Relaxed surfaces of TlAlO2 (Pna21)

Miller indices refer to the conventional cell with roughly a = 5.6 Å, b = 7.8 Å, c = 5.5 Å. A slab's termination, or an adsorbate's site, needn't be the most stable one. Unless it was free, the lattice is the bulk crystal's, which may come from another functional.

A (110) slab (12 Al, 24 O and 12 Tl atoms), relaxed in r2SCAN with the first 18 atoms held:
48
Lattice="5.4195 0 0 0 9.6816 0 0 0 28.0984" pbc="T T F"
O 2.383 7.301 11.686
O 5.093 2.755 11.806
Tl 2.766 4.064 12.079
Tl 0.056 9.256 12.561
Al 2.722 7.451 13.405
Al 0.012 2.706 13.537
O 1.69 2.239 13.807
O 4.399 7.05 13.766
O 2.383 9.113 13.89
O 5.093 4.295 14.208
O 4.399 1.487 14.291
O 1.69 6.358 14.333
Al 2.722 1.02 14.561
Al 0.012 5.957 14.694
Tl 2.766 4.152 15.537
Tl 0.056 9.344 16.019
O 2.383 0.971 16.292
O 5.093 6.107 16.412
Tl 3.164 0.599 7.21
Tl 5.054 6.55 7.334
O 5.005 8.866 7.334
Al 0.029 9.11 9.012
O 2.279 6.023 9.088
Al 2.609 4.358 9.184
O 4.2 3.834 9.304
O 1.753 8.831 9.323
O 4.924 1.026 9.538
O 1.482 3.153 9.559
O 4.458 7.853 9.822
Al 5.285 2.677 10.04
Al 2.728 7.501 9.966
Tl 2.679 0.926 10.903
Tl 0.04 6.018 11.305
Tl 2.75 7.39 16.793
Tl 5.389 2.801 17.195
Al 2.576 1.049 18.058
Al 0.018 5.907 18.133
O 1.748 5.555 18.276
O 4.192 0.574 18.539
O 2.214 2.7 18.56
O 4.463 4.578 18.776
O 1.49 9.574 18.795
Al 5.318 9.05 18.915
O 4.988 7.385 19.01
Al 2.738 4.298 19.086
O 2.295 4.542 20.764
Tl 2.344 6.858 20.765
Tl 0.454 3.128 20.888

A (011) slab (24 Al, 48 O and 24 Tl atoms), relaxed in r2SCAN with the first 32 atoms held:
96
Lattice="9.5211 0 0 0 11.3935 0 0 0 26.617" pbc="T T F"
Tl 5.664 3.147 11.656
Tl 0.904 5.398 11.656
Tl 5.664 8.843 11.656
Tl 0.904 11.095 11.656
O 3.565 0.026 12.19
O 8.326 2.823 12.19
O 3.565 5.722 12.19
O 8.326 8.519 12.19
Tl 7.278 0.298 12.773
Tl 2.518 2.55 12.773
Tl 7.278 5.995 12.773
Tl 2.518 8.247 12.773
Al 8.913 2.93 13.852
Al 4.153 5.615 13.852
Al 8.913 8.627 13.852
Al 4.153 11.312 13.852
O 5.077 4.137 14.08
O 0.317 4.408 14.08
O 5.077 9.834 14.08
O 0.317 10.105 14.08
O 5.216 1.289 14.176
O 0.455 1.56 14.176
O 5.216 6.985 14.176
O 0.455 7.256 14.176
O 7.517 2.874 14.926
O 2.757 5.671 14.926
O 7.517 8.571 14.926
O 2.757 11.368 14.926
Al 0.994 0.082 14.961
Al 5.755 2.766 14.961
Al 0.994 5.779 14.961
Al 5.755 8.463 14.961
Tl 3.068 4.896 7.182
Tl 7.828 9.35 7.18
Tl 4.486 0.244 7.322
Tl 9.251 2.605 7.322
Tl 0.306 6.749 7.551
Tl 5.068 7.496 7.552
O 1.953 3.027 7.786
O 6.709 11.215 7.788
O 6.449 5.674 7.928
O 1.691 8.568 7.927
Tl 6.031 3.367 7.98
Tl 1.268 10.873 7.98
Al 2.529 2.905 9.452
Al 7.271 5.677 9.479
Al 2.512 8.566 9.479
Al 7.288 11.338 9.452
O 8.082 4.107 9.623
O 3.516 4.388 9.634
O 8.277 9.856 9.634
O 3.322 10.137 9.622
O 8.328 1.326 9.705
O 3.571 1.525 9.707
O 8.403 7.009 9.683
O 3.644 7.235 9.684
Al 4.095 0.07 10.515
Al 8.855 2.779 10.515
O 1.112 2.91 10.524
Al 4.157 5.778 10.528
Al 8.917 8.466 10.528
O 5.874 11.333 10.529
O 5.935 5.726 10.663
O 1.173 8.518 10.661
Tl 2.639 3.172 15.935
Tl 7.4 5.39 15.918
Tl 2.638 8.845 15.917
Tl 7.403 11.065 15.936
O 5.232 2.878 16.637
O 0.459 5.695 16.63
O 5.237 8.574 16.639
O 0.455 11.39 16.629
Tl 3.952 0.105 17.614
Tl 8.733 2.724 17.596
Tl 3.958 5.808 17.625
Tl 8.737 8.414 17.608
Al 5.458 2.843 18.386
Al 0.688 5.615 18.376
Al 5.46 8.54 18.387
Al 0.685 11.313 18.376
O 6.635 1.602 18.806
O 1.846 4.36 18.767
O 6.635 7.297 18.809
O 1.843 10.059 18.77
O 1.203 1.499 18.93
O 5.903 4.449 18.919
O 1.206 7.195 18.931
O 5.904 10.146 18.92
O 3.935 2.37 19.093
Al 2.303 2.764 19.078
O 8.664 5.224 19.068
Al 7.05 5.675 19.072
O 3.936 8.069 19.093
Al 2.305 8.464 19.074
O 8.661 10.92 19.066
Al 7.048 11.374 19.076

A (121) slab (16 Al, 32 O and 16 Tl atoms), relaxed in r2SCAN with the first 28 atoms held:
64
Lattice="7.8628 0 0 -0.3919 11.0884 0 0 0 25.5293" pbc="T T F"
O 7.154 7.76 11.239
Tl 4.069 0.771 11.413
Tl 2.005 3.547 11.417
O 7.546 2.203 11.49
Al 0.128 6.237 11.501
Al 5.927 9.003 11.495
Al 0.443 0.613 11.581
Al 6.242 3.378 11.574
Tl 4.305 6.023 11.703
Tl 2.241 8.8 11.707
O 6.876 4.97 12.006
O 6.717 10.489 12.032
O 1.355 6.489 12.744
O 1.747 0.693 12.757
O 5.045 2.924 12.785
O 4.812 8.493 12.76
O 3.418 4.979 14.011
Tl 6.133 0.766 14.189
Tl -0.059 9.078 14.185
Al 2.507 0.598 14.347
Al 4.256 3.456 14.273
Al 2.192 6.222 14.267
O 3.419 10.51 14.262
Al 4.178 8.92 14.353
Tl 0.57 3.243 14.475
Tl 6.369 6.019 14.479
O 3.14 2.189 14.779
O 2.981 7.708 14.804
Tl 1.872 2.847 6.388
Tl 1.477 8.6 6.378
O 1.133 0.921 7.338
O 1.069 6.628 7.483
O 2.687 9.993 8.3
O 3.008 4.526 8.472
Tl 6.815 6.389 8.521
Al 2.223 0.433 8.614
Tl 6.945 0.777 8.598
O 3.422 1.72 8.845
Al 2.1 6.021 8.759
Al 3.992 3.297 9.093
Al 3.693 8.899 9.122
O 3.236 7.279 9.227
O 1.216 0.268 10.049
O 5.368 3.506 10.046
O 5.035 9.373 10.025
O 0.971 5.641 10.084
O 5.567 9.032 15.431
O 5.512 3.701 15.489
O 1.323 0.135 15.573
O 1.1 5.758 15.607
Al 0.103 0.592 16.651
O 7.659 2.254 16.788
Al 0.008 6.134 16.867
Al 6.283 3.349 17.049
Al 6.099 8.899 17.109
O 7.432 7.725 17.245
Tl 2.589 8.766 17.158
Tl 3.024 3.21 17.288
O 6.691 10.534 17.535
O 6.953 4.903 17.583
O 5.121 2.555 18.077
O 4.786 8.357 18.115
Tl 5.513 0.592 19.246
Tl 5.506 6.546 19.316

A (100) slab (8 Al, 16 O and 8 Tl atoms), relaxed in r2SCAN with the first 14 atoms held:
32
Lattice="5.4195 0 0 0 7.8282 0 0 0 25.5224" pbc="T T F"
Tl 2.766 4.89 11.039
O 4.399 0.447 11.311
Al 2.722 0.983 11.255
Al 0.012 6.845 11.419
O 1.69 7.382 11.363
Tl 0.056 2.939 11.635
O 2.383 2.041 12.626
O 5.093 5.955 12.897
Tl 2.766 6.853 13.887
Al 2.722 2.931 14.103
O 4.399 3.468 14.16
O 1.69 4.361 14.211
Al 0.012 4.897 14.267
Tl 0.056 0.975 14.484
Tl 3.029 5.404 6.239
O 4.84 6.243 7.361
O 4.158 3.637 8.259
O 1.458 4.323 8.344
Tl 5.176 0.515 8.425
Al 5.262 4.997 8.51
Al 2.618 3.165 8.752
O 2.378 1.824 9.746
O 5.082 5.709 10.122
O 2.372 1.795 15.401
O 5.087 5.738 15.776
Al 5.327 7.079 16.771
Al 2.552 1.083 17.013
Tl 2.466 4.429 17.097
O 4.168 0.408 17.179
O 1.449 7.551 17.263
O 2.13 2.329 18.161
Tl 0.319 1.489 19.284
